Relaxed crystal structures

Cs2CeI6 (Fm-3m), relaxed in PBE:
{"group": "Fm-3m", "cell": {"a": 12.227}, "sites": [["Cs", "8c", 0.25, 0.25, 0.25], ["Ce", "4a", 0, 0, 0], ["I", "24e", 0.248, 0, 0]]}

Cs6Na2Sn (Fm-3m), relaxed in PBE:
{"group": "Fm-3m", "cell": {"a": 14.55}, "sites": [["Na", "8c", 0.25, 0.25, 0.25], ["Sn", "4a", 0, 0, 0], ["Cs", "24e", 0.251, 0, 0]]}

Cs6PtTe2 (Fm-3m), relaxed in PBE:
{"group": "Fm-3m", "cell": {"a": 12.184}, "sites": [["Te", "8c", 0.25, 0.25, 0.25], ["Pt", "4a", 0, 0, 0], ["Cs", "24e", 0.256, 0, 0]]}

Cs6HgBi2 (Fm-3m), relaxed in PBE:
{"group": "Fm-3m", "cell": {"a": 12.831}, "sites": [["Bi", "8c", 0.25, 0.25, 0.25], ["Hg", "4a", 0, 0, 0], ["Cs", "24e", 0.2676, 0, 0]]}

Rb2TeI6 (Fm-3m), relaxed in PBE:
{"group": "Fm-3m", "cell": {"a": 11.932}, "sites": [["Rb", "8c", 0.25, 0.25, 0.25], ["Te", "4a", 0, 0, 0], ["I", "24e", 0.2487, 0, 0]]}
